Relaxed point defects in Ga2SiS (I-42d)

Each is one defect in a periodic cell, named by the atoms that it adds and removes. Nearby atoms may have rearranged, and its site needn't be the most stable one. Unless it was free, the lattice is the bulk crystal's, which may come from another functional.

One interstitial Si atom (Ga24S12Si13, charge +2), loosely relaxed in r2SCAN:
49
Lattice="2.7675 -8.3025 -5.6187 2.7675 8.3025 -5.6187 8.3025 -2.7675 5.6187" pbc="T T T"
Si 5.45 -2.79 -8.482
Ga 6.896 -1.285 -7.365
Ga 3.94 1.549 -7.239
Ga 4.129 -4.092 -6.987
S 5.948 0.581 -6.179
S 5.535 -5.532 -5.624
Si 2.834 -2.688 -5.585
Si 8.078 -2.59 -5.557
S 5.505 5.513 -5.621
Si 6.449 -0.898 -4.616
Ga 4.065 -6.89 -4.262
Ga 12.463 -4.136 -4.279
Ga 9.692 -1.358 -4.298
Ga 3.994 4.192 -4.326
Ga 6.954 -4.232 -4.134
Ga 4.223 -1.565 -3.996
Ga 7.13 1.736 -4.01
S 5.616 -8.238 -2.935
Si 2.701 -5.509 -2.895
S 10.982 -2.795 -2.89
Si 8.179 -0.179 -2.878
Si 8.365 -5.57 -2.784
Si 2.786 -0.078 -2.818
S 5.414 2.816 -2.802
S 10.997 2.761 -2.823
S 5.499 -3.047 -2.578
Ga 6.752 4.329 -1.454
Ga 9.694 -9.732 -1.415
Ga 6.95 -6.88 -1.407
Ga 9.697 -4.209 -1.364
Ga 1.343 -1.36 -1.419
Ga 4.095 1.272 -1.378
Ga 9.508 1.398 -1.438
Ga 4.016 -4.386 -1.281
Ga 6.852 -1.485 -1.344
Si 10.935 0.013 -0.075
S 8.334 -8.278 -0.008
Si 5.651 -5.485 0.009
S 8.329 -2.766 0.039
Si 5.563 -0.001 -0.035
S 8.157 2.844 -0.049
Ga 4.223 -1.381 1.329
Ga 9.74 -6.819 1.371
Ga 6.869 -4.08 1.435
Ga 9.781 -1.411 1.419
Ga 6.873 1.34 1.413
Si 5.484 -2.71 2.817
S 8.336 -0.015 2.81
Si 8.295 -2.769 5.589

One interstitial Si atom (Ga24S12Si13, charge +4), loosely relaxed in r2SCAN:
49
Lattice="2.7675 -8.3025 -5.6187 2.7675 8.3025 -5.6187 8.3025 -2.7675 5.6187" pbc="T T T"
S 8.195 -0.083 -8.558
Si 5.435 -2.623 -8.414
Si 5.488 2.766 -8.444
Ga 4.111 -4.175 -6.977
Ga 4.126 1.472 -7
Ga 6.796 -1.396 -6.819
S 5.567 -5.522 -5.669
Si 2.803 -2.702 -5.665
Si 8.315 -2.737 -5.621
S 5.491 0.086 -5.562
Si 8.303 2.776 -5.579
S 5.434 5.653 -5.409
Ga 4.081 -6.779 -4.306
Ga 7.024 -4.138 -4.214
Ga 12.252 -4.1 -4.187
Ga 4.103 -1.374 -4.215
Ga 9.596 -1.304 -4.222
Ga 6.943 1.431 -4.179
Si 4.109 6.917 -4.21
Ga 4.027 4.02 -4.124
S 5.597 -2.739 -2.878
Si 8.339 -5.535 -2.836
S 10.992 -2.67 -2.801
Si 2.793 0.016 -2.823
Si 8.29 0.056 -2.814
S 5.513 2.8 -2.769
Si 8.404 5.452 -2.772
Ga 4.455 -4.401 -1.712
Ga 1.279 -1.312 -1.598
Ga 9.683 -9.638 -1.462
Ga 9.684 -4.176 -1.425
Ga 6.972 -1.328 -1.416
Ga 4.167 1.31 -1.407
Ga 9.651 1.378 -1.413
Ga 6.903 4.24 -1.401
Ga 7.108 -6.734 -1.239
Si 5.602 0.028 -0.053
S 8.379 -8.309 0.024
S 8.327 -2.765 -0.025
Si 10.998 0.028 -0.021
S 8.254 2.797 -0.012
Si 11.001 5.44 0.01
Ga 9.809 -6.88 1.363
Ga 6.948 -4.139 1.357
Ga 4.48 -1.379 1.422
Ga 9.742 -1.42 1.38
Ga 6.876 1.396 1.383
S 8.304 -5.566 2.735
S 8.334 0.005 2.792

One interstitial Si atom (Ga24S12Si13, charge -2), loosely relaxed in r2SCAN:
49
Lattice="2.7675 -8.3025 -5.6187 2.7675 8.3025 -5.6187 8.3025 -2.7675 5.6187" pbc="T T T"
Si 5.449 -2.76 -8.463
Si 5.476 2.751 -8.422
Ga 7.303 -1.824 -7.438
Ga 4.11 -4.061 -6.99
Ga 4.182 1.322 -7.033
S 7.198 -0.418 -5.732
S 10.995 0.025 -5.65
Si 2.809 2.707 -5.687
S 5.485 -5.526 -5.628
Si 8.436 -2.916 -5.636
Si 13.72 -2.736 -5.59
S 5.471 5.541 -5.637
Si 8.224 2.805 -5.539
Si 5.258 0.265 -5.246
Ga 9.419 -1.264 -4.259
Ga 3.967 4.159 -4.26
Ga 4.041 -6.905 -4.235
Ga 6.964 -4.161 -4.247
Ga 4.033 -1.398 -4.16
Ga 12.425 -4.056 -4.115
Ga 6.711 1.661 -4.013
S 5.609 -8.327 -3.064
Si 8.238 -5.554 -2.798
S 5.511 -2.788 -2.816
S 10.958 -2.723 -2.795
Si 2.673 -0.046 -2.752
Si 8.225 0.193 -2.817
S 11.046 2.772 -2.809
S 5.392 3.01 -2.603
Ga 6.941 -1.287 -1.482
Ga 9.619 -9.723 -1.426
Ga 6.789 -6.846 -1.382
Ga 4.125 -4.228 -1.408
Ga 9.663 -4.222 -1.418
Ga 4.109 1.333 -1.427
Ga 9.71 1.28 -1.355
Ga 1.266 -1.3 -1.347
Ga 7.1 4.123 -1.285
Si 5.55 -0.001 -0.074
Si 11.011 -5.528 0.033
S 8.307 -2.734 -0.04
S 8.398 2.676 0.087
Ga 4.262 -1.427 1.284
Ga 9.706 -6.939 1.385
Ga 6.879 -4.113 1.357
Ga 9.771 -1.38 1.401
Ga 6.811 1.369 1.41
Si 5.526 -2.786 2.781
S 8.277 0.008 2.808

One interstitial Si atom (Ga24S12Si13, charge -4), loosely relaxed in r2SCAN:
49
Lattice="2.7675 -8.3025 -5.6187 2.7675 8.3025 -5.6187 8.3025 -2.7675 5.6187" pbc="T T T"
Si 5.483 -0.139 -11.09
Si 5.446 2.716 -8.329
Si 5.962 -2.546 -8.028
Ga 4.139 -3.985 -7.499
Ga 7.375 -1.326 -6.756
Ga 4.008 1.642 -6.568
Si 2.915 -2.83 -5.778
S 5.522 -5.544 -5.619
Si 8.527 -2.987 -5.559
S 5.679 -0.055 -5.573
S 11.092 -0.046 -5.58
Si 8.286 2.762 -5.592
Ga 4.114 -1.429 -4.282
Ga 4.036 -6.896 -4.208
Ga 7.007 -4.262 -4.232
Ga 9.78 -1.59 -4.198
Ga 6.994 1.324 -4.203
Ga 4.051 4.429 -4.153
Ga 12.727 -4.13 -3.73
Si 8.34 -0.174 -2.973
S 5.367 2.647 -2.983
Si 2.761 -0.03 -2.869
Si 8.147 5.529 -2.911
S 5.665 -8.189 -2.804
Si 8.363 -5.594 -2.8
S 5.574 -2.803 -2.835
S 11.176 -2.65 -2.584
Ga 9.783 1.236 -1.791
Ga 6.719 4.093 -1.727
Ga 9.774 -4.235 -1.455
Ga 4.164 -4.247 -1.449
Ga 1.363 -1.294 -1.401
Ga 6.959 -1.321 -1.425
Ga 4.06 1.299 -1.396
Ga 9.491 -10.069 -1.26
Ga 6.996 -6.794 -1.334
S 8.582 3.009 -0.944
S 2.824 -2.711 -0.05
Si 5.585 0.083 -0.083
S 8.328 -2.782 -0.035
Si 10.651 0.504 0.306
Si 9.01 2.152 1.122
Ga 9.933 -6.929 1.32
Ga 4.279 -1.241 1.321
Ga 6.841 -4.122 1.386
Ga 9.663 -1.34 1.477
Ga 6.926 1.188 1.541
S 8.423 -5.528 2.603
S 8.01 -0.432 2.963

One interstitial Si atom (Ga24S12Si13, charge +1, atomic moments summing to 0.5 μB), loosely relaxed in r2SCAN:
49
Lattice="2.7675 -8.3025 -5.6187 2.7675 8.3025 -5.6187 8.3025 -2.7675 5.6187" pbc="T T T"
Si 5.432 -2.782 -8.512
Ga 6.919 -1.353 -7.372
Ga 3.982 1.517 -7.218
Ga 4.13 -4.078 -6.995
S 5.991 0.542 -6.184
S 5.527 -5.534 -5.63
Si 2.839 -2.676 -5.582
Si 8.072 -2.596 -5.59
S 5.507 5.52 -5.617
Si 6.463 -0.896 -4.582
Ga 4.063 -6.894 -4.259
Ga 12.434 -4.139 -4.273
Ga 9.651 -1.343 -4.303
Ga 3.99 4.193 -4.327
Ga 6.952 -4.21 -4.162
Ga 4.231 -1.514 -4.011
Ga 7.067 1.725 -3.999
S 5.611 -8.251 -2.944
Si 2.709 -5.508 -2.886
S 10.979 -2.786 -2.888
Si 8.153 -0.135 -2.884
Si 8.346 -5.562 -2.796
Si 2.769 -0.07 -2.81
S 5.402 2.844 -2.799
S 11.012 2.756 -2.815
Si 8.254 5.564 -2.789
S 5.495 -3.032 -2.578
Ga 9.687 -9.733 -1.416
Ga 6.935 -6.87 -1.403
Ga 9.698 -4.213 -1.378
Ga 6.857 -1.467 -1.352
Ga 1.339 -1.346 -1.411
Ga 4.101 1.284 -1.395
Ga 9.527 1.349 -1.448
Ga 6.765 4.319 -1.396
Ga 4.037 -4.376 -1.282
Si 10.966 -0.004 -0.082
S 8.189 2.81 -0.057
S 8.341 -8.264 -0.008
Si 5.629 -5.498 0.041
S 8.33 -2.764 0.029
Si 5.559 0.002 -0.038
Si 11.046 5.531 -0.016
Ga 4.243 -1.387 1.341
Ga 9.754 -6.814 1.374
Ga 6.876 -4.085 1.439
Ga 9.783 -1.403 1.417
Ga 6.87 1.352 1.404
S 8.325 -0.009 2.807

One interstitial Si atom (Ga24S12Si13, charge +3, atomic moments summing to 0.5 μB), loosely relaxed in r2SCAN:
49
Lattice="2.7675 -8.3025 -5.6187 2.7675 8.3025 -5.6187 8.3025 -2.7675 5.6187" pbc="T T T"
S 8.252 -0.044 -8.504
Si 5.485 -2.693 -8.424
Si 5.483 2.799 -8.435
Ga 4.112 -4.146 -6.993
Ga 4.133 1.461 -7.018
Ga 6.855 -1.418 -6.861
S 5.569 -5.497 -5.656
Si 13.808 -2.785 -5.604
Si 8.327 -2.747 -5.598
S 5.509 0.062 -5.589
Si 8.292 2.777 -5.593
S 5.491 5.606 -5.477
Ga 4.097 -6.749 -4.273
Ga 7.002 -4.123 -4.202
Ga 12.328 -4.109 -4.199
Ga 4.1 -1.372 -4.225
Ga 9.623 -1.309 -4.228
Ga 6.959 1.412 -4.184
Si 4.114 6.917 -4.227
Ga 4.057 4.01 -4.148
S 5.564 -2.738 -2.852
Si 8.315 -5.534 -2.835
S 11.015 -2.701 -2.804
Si 2.783 0.026 -2.836
Si 8.305 0.039 -2.816
S 5.526 2.771 -2.763
Si 8.378 5.46 -2.77
Ga 4.313 -4.295 -1.569
Ga 1.328 -1.31 -1.554
Ga 9.681 -9.659 -1.458
Ga 9.671 -4.186 -1.429
Ga 6.958 -1.325 -1.425
Ga 4.147 1.316 -1.398
Ga 9.67 1.365 -1.414
Ga 6.901 4.225 -1.394
Ga 7.007 -6.787 -1.328
Si 5.591 0.03 -0.052
S 8.349 -8.294 -0.012
Si 11.089 -5.48 -0.043
S 8.308 -2.768 -0.023
Si 11.02 0.008 -0.025
S 8.276 2.785 -0.011
Ga 9.778 -6.88 1.356
Ga 6.919 -4.146 1.367
Ga 4.455 -1.371 1.43
Ga 9.725 -1.402 1.378
Ga 6.867 1.399 1.385
S 8.301 -5.545 2.766
S 8.316 0.015 2.782

One interstitial Si atom (Ga24S12Si13, charge -1, atomic moments summing to 0.5 μB), loosely relaxed in r2SCAN:
49
Lattice="2.7675 -8.3025 -5.6187 2.7675 8.3025 -5.6187 8.3025 -2.7675 5.6187" pbc="T T T"
Si 5.423 -2.811 -8.528
Si 5.462 2.751 -8.409
Ga 7.266 -1.715 -7.663
Ga 4.107 -4.05 -6.977
Ga 4.236 1.291 -6.995
S 7.321 -0.631 -5.696
S 5.494 -5.507 -5.636
Si 13.727 -2.718 -5.621
S 11.001 0.006 -5.623
S 5.467 5.544 -5.637
Si 8.267 -2.743 -5.489
Si 8.222 2.782 -5.532
Si 5.331 0.125 -5.261
Ga 4.015 -6.856 -4.269
Ga 3.99 4.114 -4.283
Ga 6.9 -4.166 -4.165
Ga 12.429 -4.092 -4.204
Ga 4.034 -1.443 -4.125
Ga 9.628 -1.349 -4.098
Ga 6.79 1.56 -4.031
S 5.616 -8.242 -3.102
Si 8.256 -5.55 -2.788
S 11.033 -2.78 -2.765
Si 2.687 -0.038 -2.763
Si 8.28 0.125 -2.794
S 11.025 2.783 -2.797
S 5.483 -2.801 -2.744
S 5.427 2.958 -2.68
Ga 6.962 -1.307 -1.452
Ga 9.628 -9.693 -1.447
Ga 6.817 -6.835 -1.366
Ga 4.099 -4.248 -1.375
Ga 9.654 -4.228 -1.379
Ga 1.277 -1.292 -1.362
Ga 4.11 1.341 -1.437
Ga 6.889 4.326 -1.368
Ga 9.683 1.322 -1.336
Si 11.101 -0.076 -0.088
Si 5.572 0.038 -0.097
S 8.293 -2.756 -0.001
S 8.284 2.782 0.015
Si 11.002 -5.543 0.056
Ga 4.264 -1.383 1.235
Ga 9.682 -6.941 1.413
Ga 6.839 -4.13 1.398
Ga 9.773 -1.382 1.398
Ga 6.823 1.398 1.398
Si 5.495 -2.717 2.765
S 8.291 0.033 2.793

One interstitial Ga atom (Ga25S12Si12, charge +3), relaxed in r2SCAN:
49
Lattice="2.7675 -8.3025 -5.6187 2.7675 8.3025 -5.6187 8.3025 -2.7675 5.6187" pbc="T T T"
Si 5.649 -2.821 -8.39
S 8.275 0 -8.421
Ga 4.184 1.365 -7.101
Ga 4.212 -4.124 -6.882
Ga 6.951 -1.326 -6.937
Si 2.823 2.814 -5.651
S 5.555 -5.573 -5.564
Si 2.771 -2.752 -5.61
Si 8.269 -2.795 -5.612
S 5.512 0.024 -5.611
S 11.058 -0.001 -5.606
Ga 4.075 -6.908 -4.176
Ga 6.947 -4.148 -4.182
Ga 12.543 -4.051 -4.202
Ga 4.111 -1.406 -4.202
Ga 9.625 -1.385 -4.249
Ga 7.008 1.396 -4.21
Ga 4.282 4.143 -4.234
Si 2.754 -5.493 -2.8
Si 8.253 -5.522 -2.773
S 5.525 -2.772 -2.815
S 11.048 -2.79 -2.8
Si 8.286 -0.051 -2.829
Si 2.804 -0.017 -2.805
S 5.548 2.731 -2.803
Ga 9.716 1.342 -1.564
Ga 6.84 4.261 -1.49
Ga 6.891 -6.876 -1.385
Ga 4.169 -4.202 -1.399
Ga 9.679 -4.243 -1.4
Ga 6.903 -1.351 -1.415
Ga 1.393 -1.34 -1.427
Ga 4.138 1.328 -1.391
Ga 9.587 -9.804 -1.31
Si 5.535 -5.524 -0.001
S 8.303 -2.782 -0.041
S 2.799 -2.747 -0.023
Si 0.061 0.017 -0.017
Si 5.5 -0.042 -0.036
S 8.312 2.768 -0.011
Ga 9.736 -6.919 1.389
Ga 6.865 -4.142 1.381
Ga 9.741 -1.515 1.371
Ga 4.185 -1.375 1.419
Ga 6.673 1.385 1.394
Ga 9.745 1.387 1.421
S 8.32 -5.501 2.773
Si 5.543 -2.766 2.782
S 8.294 -0.005 2.788

One interstitial Ga atom (Ga25S12Si12, charge +1), relaxed in r2SCAN:
49
Lattice="2.7675 -8.3025 -5.6187 2.7675 8.3025 -5.6187 8.3025 -2.7675 5.6187" pbc="T T T"
Si 5.535 -0.016 -11.222
Si 5.541 -2.758 -8.422
S 8.308 -0.005 -8.426
Si 5.503 2.726 -8.431
Ga 4.188 -4.082 -7.008
Ga 6.919 -1.437 -7.021
Ga 4.127 1.404 -7.035
S 5.537 -5.561 -5.619
Si 8.287 -2.768 -5.617
S 5.533 0.004 -5.61
S 11.066 -0.01 -5.611
Si 2.786 2.793 -5.625
Si 8.297 2.763 -5.597
S 5.55 5.523 -5.594
Ga 6.957 -4.179 -4.251
Ga 4.073 -1.389 -4.26
Ga 4.088 -6.943 -4.199
Ga 12.502 -4.157 -4.199
Ga 9.62 -1.4 -4.215
Ga 6.957 1.402 -4.189
Ga 4.101 4.183 -4.203
S 5.418 -2.881 -2.898
S 11.038 -2.782 -2.805
Si 8.3 -0.002 -2.812
S 5.535 2.797 -2.797
Si 8.205 -5.484 -2.733
Si 2.896 -0.049 -2.722
Ga 6.72 -1.425 -1.606
Ga 9.879 1.438 -1.609
Ga 9.699 -9.758 -1.385
Ga 6.881 -6.897 -1.365
Ga 4.09 -4.281 -1.374
Ga 9.672 -4.21 -1.4
Ga 1.434 -1.306 -1.355
Ga 4.216 1.379 -1.385
Ga 6.937 4.24 -1.39
Ga 8.316 -0.014 -0.111
Si 11.066 -5.54 -0.034
S 8.333 -2.764 0
Si 5.542 -0.012 0.021
S 8.3 2.786 0.001
Ga 9.787 -6.943 1.367
Ga 6.87 -4.107 1.359
Ga 4.212 -1.402 1.433
Ga 6.746 1.44 1.531
Ga 9.909 -1.402 1.56
S 8.419 -5.429 2.705
Si 5.563 -2.77 2.815
S 8.329 0.01 2.89

One interstitial Ga atom (Ga25S12Si12, charge +2, atomic moments summing to 0.6 μB), relaxed in r2SCAN:
49
Lattice="2.7675 -8.3025 -5.6187 2.7675 8.3025 -5.6187 8.3025 -2.7675 5.6187" pbc="T T T"
Si 5.541 0.006 -11.22
Si 5.539 -2.749 -8.402
S 8.307 -0.009 -8.426
Si 5.497 2.736 -8.41
Ga 4.197 -4.096 -7
Ga 6.925 -1.427 -7.013
Ga 4.124 1.389 -7.028
S 5.54 -5.567 -5.617
Si 8.288 -2.748 -5.597
S 5.537 0.009 -5.597
S 11.056 -0.011 -5.593
Si 8.301 2.751 -5.597
Ga 6.97 -4.19 -4.261
Ga 4.08 -1.394 -4.28
Ga 4.09 -6.935 -4.18
Ga 12.531 -4.141 -4.192
Ga 9.644 -1.41 -4.182
Ga 6.937 1.425 -4.171
Ga 4.087 4.21 -4.198
S 5.426 -2.889 -2.905
Si 8.218 -5.534 -2.769
S 11.049 -2.791 -2.797
Si 8.291 0.001 -2.794
S 5.529 2.822 -2.797
Si 2.892 -0.039 -2.75
Ga 6.7 -1.472 -1.604
Ga 9.882 1.481 -1.586
Ga 9.678 -9.75 -1.364
Ga 6.885 -6.913 -1.371
Ga 4.089 -4.276 -1.357
Ga 9.679 -4.235 -1.425
Ga 1.428 -1.288 -1.356
Ga 4.218 1.397 -1.4
Ga 6.926 4.263 -1.387
Ga 8.314 -0.037 -0.18
Si 11.064 -5.551 -0.035
S 2.784 -2.76 0.022
S 8.299 -2.785 -0.021
Si 5.549 -0.029 -0.012
Si 11.075 0.041 -0.023
S 8.328 2.8 -0.009
Ga 9.784 -6.948 1.371
Ga 6.847 -4.123 1.378
Ga 4.217 -1.399 1.45
Ga 9.834 -1.413 1.537
Ga 6.846 1.437 1.501
S 8.409 -5.435 2.715
Si 5.566 -2.764 2.824
S 8.323 0.001 2.894

S in place of one Si atom (Ga24S13Si11, charge +2), relaxed in r2SCAN:
48
Lattice="2.7675 -8.3025 -5.6187 2.7675 8.3025 -5.6187 8.3025 -2.7675 5.6187" pbc="T T T"
Si 5.593 -2.779 -8.429
Si 5.477 2.758 -8.413
Ga 4.138 -4.063 -7.021
Ga 6.909 -1.417 -7.002
Ga 4.134 1.404 -6.999
S 5.511 -5.545 -5.637
Si 8.287 -2.769 -5.629
S 13.831 -2.765 -5.621
S 5.519 -0.005 -5.601
Si 8.303 2.753 -5.622
S 5.535 5.535 -5.61
Ga 4.13 -6.84 -4.169
Ga 12.463 -4.237 -4.153
Ga 6.958 -4.139 -4.207
Ga 4.073 -1.384 -4.186
Ga 9.621 -1.39 -4.232
Ga 6.984 1.37 -4.213
Ga 4.103 4.116 -4.225
S 5.501 -8.31 -2.865
S 11.091 -2.77 -2.861
Si 8.301 -5.523 -2.822
S 5.524 -2.759 -2.811
Si 8.32 -0.007 -2.819
Si 2.772 0.059 -2.793
S 5.539 2.76 -2.821
S 11.065 2.802 -2.769
Si 8.297 5.476 -2.817
Ga 9.605 -9.694 -1.473
Ga 6.922 -6.85 -1.427
Ga 4.178 -4.224 -1.433
Ga 9.673 -4.209 -1.406
Ga 1.464 -1.371 -1.449
Ga 6.936 -1.33 -1.418
Ga 4.185 1.34 -1.394
Ga 9.694 1.314 -1.409
Ga 6.885 4.197 -1.405
S 8.329 -8.32 0.001
Si 11.068 -5.507 -0.001
S 8.309 -2.764 0.004
Si 5.565 0.005 -0.015
Si 11.06 -0.01 -0.002
S 8.33 2.788 -0.017
Ga 9.76 -6.895 1.4
Ga 6.878 -4.153 1.374
Ga 4.246 -1.367 1.402
Ga 9.725 -1.381 1.404
Ga 6.852 1.402 1.403
S 8.307 -0.013 2.851

S in place of one Ga atom (Ga23S13Si12, charge +3), loosely relaxed in r2SCAN:
48
Lattice="2.7675 -8.3025 -5.6187 2.7675 8.3025 -5.6187 8.3025 -2.7675 5.6187" pbc="T T T"
Si 5.476 -0.039 -11.075
Si 5.629 -2.735 -8.472
Si 5.453 2.567 -8.485
S 8.437 -0.246 -8.236
Ga 4.009 -3.97 -7.134
Ga 4.096 1.327 -6.967
Ga 6.905 -1.472 -6.934
S 5.726 -5.112 -6.013
Si 8.412 -2.783 -5.587
S 5.542 -0.02 -5.578
Si 2.792 2.757 -5.601
S 3.806 -6.905 -4.314
Ga 6.88 -4.085 -4.273
Ga 4.169 4.137 -4.26
Ga 9.659 -1.367 -4.172
Ga 4.048 -1.329 -4.189
Ga 7.002 1.371 -4.225
Ga 12.317 -4.188 -4.101
Si 8.284 -5.525 -2.86
S 5.619 2.799 -2.872
S 5.477 -2.795 -2.826
Si 8.296 0.006 -2.785
Si 2.762 0.067 -2.759
S 10.987 -2.823 -2.726
Ga 6.896 -6.924 -1.486
Ga 4.179 -4.343 -1.491
Ga 4.175 1.475 -1.458
Ga 9.611 -9.662 -1.412
Ga 6.863 -1.336 -1.422
Ga 9.748 1.301 -1.416
Ga 6.952 4.193 -1.426
Ga 9.518 -4.188 -1.343
Ga 1.484 -1.297 -1.295
S 8.36 -8.285 0.036
Si 5.589 -5.596 -0.007
Si 11.028 -5.465 -0.001
S 2.851 -2.841 -0.025
S 8.256 -2.722 0.026
Si 5.484 0.058 -0.042
S 8.337 2.766 -0.007
Ga 6.846 1.408 1.339
Ga 9.768 -6.894 1.4
Ga 6.942 -4.226 1.399
Ga 4.289 -1.397 1.437
Ga 9.735 -1.367 1.418
Si 5.634 -2.852 2.806
S 8.26 0.037 2.797
S 8.381 -5.519 2.877

S in place of one Ga atom (Ga23S13Si12, charge +1), loosely relaxed in r2SCAN:
48
Lattice="2.7675 -8.3025 -5.6187 2.7675 8.3025 -5.6187 8.3025 -2.7675 5.6187" pbc="T T T"
Si 5.374 2.586 -8.467
Si 5.56 -2.733 -8.439
S 8.323 -0.047 -8.383
Ga 4.307 -4.11 -6.96
Ga 6.988 -1.436 -7.037
Ga 4.082 1.312 -6.944
S 5.836 -5.374 -5.75
Si 2.877 -2.778 -5.579
Si 13.555 -2.786 -5.583
Si 8.394 -2.712 -5.628
S 5.555 -0.017 -5.589
Si 8.302 2.741 -5.641
Si 2.764 2.752 -5.599
S 3.415 -6.667 -4.599
Ga 7.121 -4.121 -4.246
Ga 9.664 -1.333 -4.216
Ga 6.986 1.385 -4.214
Ga 4.094 4.152 -4.232
Ga 12.368 -4.227 -4.14
Ga 4.131 -1.378 -4.148
S 5.581 2.787 -2.85
Si 8.343 -5.55 -2.795
S 5.581 -2.808 -2.818
S 11.007 -2.814 -2.765
Si 8.309 -0.001 -2.8
Si 8.302 5.494 -2.832
Si 2.823 0.046 -2.748
Ga 9.561 -9.584 -1.501
Ga 6.875 -6.884 -1.512
Ga 4.165 -4.289 -1.543
Ga 6.952 -1.37 -1.383
Ga 1.395 -1.235 -1.354
Ga 9.697 1.308 -1.395
Ga 4.25 1.388 -1.385
Ga 6.928 4.178 -1.395
Ga 9.693 -4.283 -1.328
S 2.747 -2.799 -0.062
S 8.321 -8.232 0.01
S 8.348 -2.796 0.031
Si 5.566 -0.039 0.005
S 8.286 2.716 0.005
Ga 9.732 -6.841 1.406
Ga 6.881 -4.163 1.374
Ga 9.766 -1.398 1.448
Ga 4.17 -1.34 1.436
Ga 6.875 1.335 1.434
S 8.297 -5.475 2.866
S 8.352 0.007 2.875

S in place of one Ga atom (Ga23S13Si12, charge +2, atomic moments summing to 0.6 μB), loosely relaxed in r2SCAN:
48
Lattice="2.7675 -8.3025 -5.6187 2.7675 8.3025 -5.6187 8.3025 -2.7675 5.6187" pbc="T T T"
Si 5.582 -2.708 -8.495
Si 5.419 2.575 -8.48
S 8.404 -0.17 -8.277
Ga 4.143 -4.009 -7.077
Ga 6.936 -1.475 -6.983
Ga 4.077 1.319 -6.966
S 5.766 -5.205 -5.905
Si 8.377 -2.768 -5.603
Si 2.795 -2.726 -5.607
S 5.548 -0.01 -5.597
Si 8.344 2.715 -5.628
Si 2.775 2.757 -5.607
Si 13.686 -2.791 -5.518
S 3.681 -6.868 -4.385
Ga 4.128 4.16 -4.262
Ga 6.984 -4.117 -4.223
Ga 9.638 -1.363 -4.192
Ga 4.091 -1.342 -4.178
Ga 6.984 1.385 -4.22
Ga 12.319 -4.187 -4.142
S 5.586 2.803 -2.87
Si 8.303 -5.555 -2.805
S 5.524 -2.791 -2.819
S 10.982 -2.816 -2.755
Si 8.295 0.006 -2.798
Si 2.794 0.058 -2.758
Ga 9.594 -9.614 -1.465
Ga 6.911 -6.938 -1.463
Ga 4.194 -4.329 -1.522
Ga 6.897 -1.334 -1.399
Ga 9.719 1.305 -1.413
Ga 4.191 1.445 -1.42
Ga 6.932 4.193 -1.415
Ga 9.595 -4.226 -1.333
Ga 1.456 -1.269 -1.316
S 2.824 -2.83 -0.05
S 8.349 -8.287 0.043
S 8.295 -2.749 0.028
Si 5.513 0.029 -0.017
S 8.304 2.748 -0.012
Ga 9.762 -6.869 1.404
Ga 6.925 -4.205 1.393
Ga 4.242 -1.368 1.441
Ga 9.752 -1.382 1.43
Ga 6.856 1.382 1.384
Si 5.6 -2.838 2.8
S 8.303 0.031 2.828
S 8.359 -5.508 2.868

Ga in place of one S atom (Ga25S11Si12, charge +1), relaxed in r2SCAN:
48
Lattice="2.7675 -8.3025 -5.6187 2.7675 8.3025 -5.6187 8.3025 -2.7675 5.6187" pbc="T T T"
Si 5.493 -2.85 -8.592
Ga 6.892 -1.439 -7.347
Ga 4.142 1.341 -7.33
Ga 4.19 -4.067 -7.035
Si 8.182 -2.636 -5.687
Ga 5.452 -0.07 -5.691
Si 2.843 2.579 -5.665
S 5.562 -5.486 -5.613
Si 13.801 -2.76 -5.632
Si 2.906 -2.606 -5.639
Si 8.161 2.609 -5.571
S 5.512 5.482 -5.62
Ga 4.098 -6.884 -4.295
Ga 12.449 -4.183 -4.303
Ga 9.613 -1.287 -4.337
Ga 4.105 4.032 -4.289
Ga 6.999 -4.086 -4.204
Ga 6.876 1.285 -3.995
Ga 4.167 -1.36 -3.948
S 10.969 -2.773 -2.985
S 5.547 -8.28 -2.93
Si 2.767 -5.497 -2.917
Si 8.299 -5.509 -2.794
Si 8.329 -0.081 -2.761
S 11.052 2.736 -2.805
Si 8.256 5.531 -2.814
S 5.534 -2.838 -2.69
Si 2.715 -0.022 -2.695
S 5.479 2.762 -2.742
Ga 9.694 -9.749 -1.459
Ga 6.874 -6.85 -1.42
Ga 4.09 -4.296 -1.364
Ga 9.697 -4.172 -1.408
Ga 9.72 1.268 -1.403
Ga 6.857 4.237 -1.407
Ga 1.327 -1.381 -1.346
Ga 6.955 -1.392 -1.341
Ga 4.12 1.321 -1.334
S 8.348 -8.247 -0.062
S 8.256 2.737 -0.051
Si 5.556 -0.017 -0.01
S 8.262 -2.851 0.068
Ga 9.796 -6.81 1.341
Ga 6.758 -4.248 1.445
Ga 9.747 -1.461 1.427
Ga 4.212 -1.409 1.35
Ga 6.834 1.374 1.426
S 8.328 0.01 2.802

Ga in place of one S atom (Ga25S11Si12, charge +3), relaxed in r2SCAN:
48
Lattice="2.7675 -8.3025 -5.6187 2.7675 8.3025 -5.6187 8.3025 -2.7675 5.6187" pbc="T T T"
Si 5.475 -2.784 -8.541
Ga 7.016 -1.513 -7.307
Ga 4.008 1.52 -7.329
Ga 4.191 -4.088 -7.031
S 5.574 -5.487 -5.618
Si 2.819 -2.734 -5.626
Si 8.213 -2.662 -5.612
Si 2.802 2.661 -5.613
Si 8.266 2.68 -5.589
S 5.55 5.492 -5.627
Ga 5.447 0.062 -5.508
Ga 4.155 -6.913 -4.302
Ga 12.508 -4.142 -4.336
Ga 9.629 -1.305 -4.292
Ga 4.118 4.113 -4.268
Ga 6.979 -4.113 -4.187
Ga 3.977 -1.561 -3.917
Ga 7.089 1.534 -3.903
S 5.578 -8.278 -2.888
Si 2.838 -5.54 -2.887
S 11.009 -2.762 -2.944
Si 8.313 -5.507 -2.798
S 11.076 2.712 -2.803
S 5.523 -2.841 -2.685
Si 8.302 -0.103 -2.745
Si 2.757 0.084 -2.737
S 5.504 2.828 -2.735
Ga 9.733 -9.726 -1.476
Ga 6.931 -6.863 -1.412
Ga 9.686 -4.182 -1.394
Ga 1.403 -1.435 -1.409
Ga 9.661 1.327 -1.39
Ga 6.896 4.288 -1.397
Ga 4.125 -4.284 -1.344
Ga 6.914 -1.387 -1.318
Ga 4.172 1.361 -1.324
Si 0.053 0.031 -0.079
S 8.336 -8.312 -0.043
Si 5.568 0.017 0.013
S 8.27 2.789 -0.034
S 8.294 -2.806 0.055
Ga 9.724 -6.927 1.365
Ga 6.837 -4.187 1.446
Ga 4.233 -1.382 1.372
Ga 9.7 -1.411 1.417
Ga 6.865 1.413 1.421
Si 5.527 -2.751 2.802
S 8.333 0.037 2.787
